Relaxed crystal structures

AuSn5As4 (I4/mmm), relaxed in r2SCAN:
{"group": "I4/mmm", "cell": {"a": 4.055, "c": 28.784}, "sites": [["Au", "2a", 0, 0, 0], ["Sn", "2b", 0, 0, 0.5], ["Sn", "4e", 0, 0, 0.0997], ["Sn", "4e", 0, 0, 0.3002], ["As", "4e", 0, 0, 0.1992], ["As", "4e", 0, 0, 0.3988]]}

Na2Au2Sn (C2/c), relaxed in r2SCAN:
{"group": "C2/c", "cell": {"a": 10.18, "b": 5.756, "c": 8.197, "beta": 101.91}, "sites": [["Na", "8f", 0.1529, 0.1381, 0.1546], ["Au", "8f", 0.1332, 0.3653, 0.4879], ["Sn", "4e", 0, 0.6558, 0.25]]}

CsAu2Sn2 (I4/mmm), relaxed in r2SCAN:
{"group": "I4/mmm", "cell": {"a": 4.982, "c": 12.729}, "sites": [["Cs", "2a", 0, 0, 0], ["Au", "4d", 0, 0.5, 0.25], ["Sn", "4e", 0, 0, 0.3424]]}

Ba3Au4Sn4 (Immm), relaxed in r2SCAN:
{"group": "Immm", "cell": {"a": 4.916, "b": 4.844, "c": 27.286}, "sites": [["Ba", "2a", 0, 0, 0], ["Ba", "4j", 0.5, 0, 0.3481], ["Sn", "4i", 0, 0, 0.4475], ["Sn", "4j", 0.5, 0, 0.1998], ["Au", "4i", 0, 0, 0.2477], ["Au", "4j", 0.5, 0, 0.099]]}

Ba3Au4Sn4 (Immm), relaxed in PBEsol:
{"group": "Immm", "cell": {"a": 4.818, "b": 4.796, "c": 27.104}, "sites": [["Ba", "2a", 0, 0, 0], ["Ba", "4j", 0.5, 0, 0.3481], ["Sn", "4i", 0, 0, 0.4476], ["Sn", "4j", 0.5, 0, 0.1991], ["Au", "4i", 0, 0, 0.249], ["Au", "4j", 0.5, 0, 0.0986]]}

KAuSn (Pnma), relaxed in r2SCAN:
{"group": "Pnma", "cell": {"a": 8.316, "b": 4.878, "c": 7.916}, "sites": [["K", "4c", -0.014, 0.25, 0.6544], ["Au", "4c", 0.1847, 0.25, 0.1209], ["Sn", "4c", 0.3511, 0.25, 0.4322]]}
